Relaxed crystal structures

RbBF4 (Pnma), relaxed in r2SCAN:
{"group": "Pnma", "cell": {"a": 9.087, "b": 5.516, "c": 7.246}, "sites": [["Rb", "4c", 0.1857, 0.25, 0.1602], ["B", "4c", 0.0618, 0.25, 0.6932], ["F", "4c", 0.1733, 0.25, 0.5599], ["F", "4c", 0.423, 0.25, 0.8886], ["F", "8d", 0.0771, 0.0428, 0.8056]]}

RbAlF4 (P4/mbm), relaxed in r2SCAN:
{"group": "P4/mbm", "cell": {"a": 5.112, "c": 6.286}, "sites": [["Rb", "2c", 0, 0.5, 0.5], ["Al", "2a", 0, 0, 0], ["F", "4e", 0, 0, 0.2804], ["F", "4g", 0.2053, 0.7053, 0]]}

RbAlF4 (Pmmn), relaxed in r2SCAN:
{"group": "Pmmn", "origin": 2, "cell": {"a": 7.236, "b": 7.225, "c": 6.256}, "sites": [["Rb", "2a", 0.25, 0.25, 0.5381], ["Rb", "2b", 0.25, 0.75, 0.4873], ["Al", "4c", 0, 0, 0], ["F", "4e", 0.25, 0.039, 0.9755], ["F", "4f", 0.9596, 0.25, 0.9684], ["F", "8g", 0.0134, 0.0237, 0.2794]]}

CsAlF4 (P4/mmm), relaxed in r2SCAN:
{"group": "P4/mmm", "cell": {"a": 3.72, "c": 6.494}, "sites": [["Cs", "1d", 0.5, 0.5, 0.5], ["Al", "1a", 0, 0, 0], ["F", "2f", 0, 0.5, 0], ["F", "2g", 0, 0, 0.2703]]}

CsAlCl4 (Pnma), relaxed in r2SCAN:
{"group": "Pnma", "cell": {"a": 11.761, "b": 7.093, "c": 9.431}, "sites": [["Cs", "4c", 0.1805, 0.25, 0.1645], ["Al", "4c", 0.0715, 0.25, 0.6944], ["Cl", "4c", 0.2126, 0.25, 0.5505], ["Cl", "4c", 0.411, 0.25, 0.912], ["Cl", "8d", 0.0848, 0.0057, 0.8286]]}

RbGaF4 (Pmmn), relaxed in r2SCAN:
{"group": "Pmmn", "origin": 2, "cell": {"a": 7.491, "b": 7.47, "c": 6.273}, "sites": [["Rb", "2a", 0.25, 0.25, 0.5436], ["Rb", "2b", 0.25, 0.75, 0.4863], ["Ga", "4c", 0, 0, 0], ["F", "4e", 0.25, 0.0493, 0.9557], ["F", "4f", 0.9471, 0.25, 0.9502], ["F", "8g", 0.0214, 0.035, 0.2874]]}
